Relaxed point defects in Y2NiSi3 (Fmmm)

Each is one defect in a periodic cell, named by the atoms that it adds and removes. Nearby atoms may have rearranged, and its site needn't be the most stable one. Unless it was free, the lattice is the bulk crystal's, which may come from another functional.

One Y vacancy (Ni10Si30Y19), relaxed in r2SCAN:
59
Lattice="7.906 6.8591 4.0851 3.953 -6.8591 -8.1702 -7.906 -13.7182 -24.5105" pbc="T T T"
Ni 0.007 -16.012 -28.594
Si 1.916 -14.891 -28.595
Y 0.009 -13.718 -26.51
Si -2.044 -14.896 -24.508
Si -2.044 -12.54 -24.508
Si 2.067 -12.549 -24.532
Si 0.011 -11.377 -24.51
Ni 3.951 -11.395 -24.454
Y 0.009 -13.718 -22.5
Y -1.986 -10.283 -22.467
Y 1.976 -10.289 -22.477
Si -1.911 -12.539 -20.423
Si -3.966 -11.377 -20.419
Ni -0.002 -11.429 -20.413
Si 0.001 -9.207 -20.443
Ni 3.95 -9.142 -20.412
Si 2.038 -8.032 -20.424
Y -5.929 -10.29 -18.388
Y -1.969 -10.283 -18.382
Y 1.979 -10.289 -18.381
Y 3.945 -6.859 -18.341
Si -1.886 -8.028 -16.361
Si 1.881 -8.028 -16.367
Si 1.881 -5.691 -16.367
Si -3.942 -9.2 -16.34
Ni -0.002 -9.182 -16.284
Si 3.94 -9.2 -16.334
Si 5.995 -8.038 -16.338
Y 1.977 -10.287 -14.303
Y 0 -6.859 -14.264
Y 3.946 -6.859 -14.342
Si 2.05 -8.038 -12.251
Si -2.047 -5.68 -12.255
Si 2.05 -5.68 -12.251
Si 5.853 -5.684 -12.257
Ni 3.954 -4.565 -12.256
Si 0 -4.504 -12.273
Si 7.908 -4.529 -12.27
Y 0.01 -6.859 -10.252
Y 3.952 -6.859 -10.159
Y 1.967 -3.435 -10.212
Y 5.929 -3.429 -10.222
Si 1.916 -5.686 -8.169
Ni 0.007 -4.566 -8.169
Si 3.954 -4.511 -8.187
Si 7.906 -2.356 -8.188
Ni 3.951 -2.289 -8.158
Si 5.859 -1.179 -8.17
Y 1.984 -3.435 -6.126
Y 5.932 -3.429 -6.126
Y 3.956 0 -6.091
Ni 0.001 -2.294 -4.086
Si 3.955 -2.33 -4.1
Si 1.9 -1.175 -4.087
Si 6.012 -1.175 -4.081
Si 6.012 1.175 -4.081
Y 3.944 0 -2.082
Si 2.038 1.173 0.001
Ni 3.95 2.283 0.013

One Ni vacancy (Ni9Si30Y20), relaxed in r2SCAN:
59
Lattice="7.906 6.8591 4.0851 3.953 -6.8591 -8.1702 -7.906 -13.7182 -24.5105" pbc="T T T"
Ni -0.008 -16.01 -28.609
Si 1.898 -14.901 -28.601
Y -1.976 -17.145 -26.553
Y 0.006 -13.719 -26.506
Si -2.046 -14.894 -24.523
Si -2.05 -12.542 -24.508
Si 2.047 -12.54 -24.507
Si -0.002 -11.366 -24.506
Ni 3.951 -11.427 -24.52
Y 0.001 -13.698 -22.508
Y -1.979 -10.294 -22.468
Y 1.976 -10.296 -22.467
Si -1.902 -12.555 -20.428
Si -3.956 -11.368 -20.417
Ni 0 -11.424 -20.425
Si 0 -9.211 -20.425
Ni 3.961 -9.15 -20.412
Si 2.055 -8.042 -20.42
Y -1.976 -10.296 -18.384
Y 1.979 -10.294 -18.383
Y -0.001 -6.85 -18.434
Y 3.964 -6.866 -18.334
Si -1.909 -8.035 -16.355
Si -3.954 -9.21 -16.313
Si 3.958 -9.2 -16.34
Ni -0.009 -9.146 -16.32
Si 6.044 -8.061 -16.337
Si 1.894 -8.035 -16.343
Si 1.9 -5.681 -16.344
Y 1.976 -10.286 -14.298
Y 3.965 -6.865 -14.347
Y -0.012 -6.865 -14.249
Si 2.059 -8.035 -12.252
Si -2.051 -5.696 -12.252
Si 2.053 -5.681 -12.251
Si 5.859 -5.681 -12.259
Si 0.003 -4.509 -12.263
Si 7.908 -4.507 -12.26
Ni 3.955 -4.568 -12.245
Y -0.011 -6.866 -10.262
Y 3.954 -6.85 -10.161
Y 1.958 -3.431 -10.206
Y 5.95 -3.431 -10.21
Si 1.907 -5.682 -8.169
Ni -0.002 -4.569 -8.175
Si 3.953 -4.489 -8.17
Si 7.901 -2.341 -8.17
Si 5.815 -1.202 -8.174
Y 1.956 -3.431 -6.13
Y 5.948 -3.431 -6.135
Y 3.952 0.02 -6.088
Si 3.954 -2.351 -4.113
Ni 0.009 -2.287 -4.105
Si 1.909 -1.176 -4.07
Si 5.999 -1.175 -4.073
Si 6.003 1.176 -4.087
Y 3.947 -0.001 -2.089
Si 2.046 1.177 -0.002
Ni 3.955 2.29 0.005

One Si vacancy (Ni10Si29Y20), relaxed in r2SCAN:
59
Lattice="7.906 6.8591 4.0851 3.953 -6.8591 -8.1702 -7.906 -13.7182 -24.5105" pbc="T T T"
Ni -0.016 -16.022 -28.602
Si 1.882 -14.886 -28.6
Y 0.007 -13.716 -26.536
Ni 3.953 -11.431 -24.552
Si -2.038 -14.903 -24.51
Si -2.032 -12.545 -24.511
Si 2.055 -12.541 -24.504
Si 0.013 -11.368 -24.522
Y 0.005 -13.72 -22.504
Y -1.966 -10.297 -22.465
Y 1.98 -10.295 -22.462
Si -1.905 -12.547 -20.43
Si -3.96 -11.373 -20.432
Ni 0 -11.428 -20.425
Si 0 -9.198 -20.425
Ni 3.969 -9.163 -20.419
Si 2.071 -8.026 -20.421
Y -0.004 -6.836 -18.459
Y -1.98 -10.295 -18.388
Y 1.966 -10.297 -18.386
Y 3.943 -6.853 -18.368
Si -1.904 -8.038 -16.352
Si 1.887 -8.033 -16.356
Si -3.947 -9.221 -16.323
Ni -0.008 -9.152 -16.338
Si 3.928 -9.217 -16.35
Si 5.974 -8.054 -16.341
Si 1.9 -5.682 -16.343
Y 0.005 -6.861 -14.257
Y 3.948 -6.861 -14.339
Y 1.976 -3.436 -14.298
Si -2.048 -5.688 -12.251
Si 2.053 -5.682 -12.253
Si 5.851 -5.682 -12.262
Si 2.066 -8.033 -12.239
Ni 3.953 -4.572 -12.214
Si 0.007 -4.514 -12.249
Si 7.893 -4.509 -12.244
Y 0.01 -6.853 -10.228
Y 1.968 -3.433 -10.18
Y 5.941 -3.431 -10.177
Y 3.957 -6.836 -10.137
Si 1.952 -5.653 -8.167
Ni -0.016 -4.579 -8.17
Si 7.931 -2.357 -8.161
Ni 3.953 -2.228 -8.17
Si 5.885 -1.195 -8.169
Y 1.965 -3.431 -6.163
Y 5.938 -3.433 -6.161
Y 3.948 -0.002 -6.091
Si 3.947 -2.362 -4.102
Ni 0.008 -2.292 -4.087
Si 1.904 -1.178 -4.073
Si 5.991 -1.185 -4.086
Si 5.985 1.173 -4.084
Y 3.946 0.002 -2.06
Y 5.929 3.428 -2.043
Si 2.001 1.206 -0.003
Ni 3.969 2.28 0
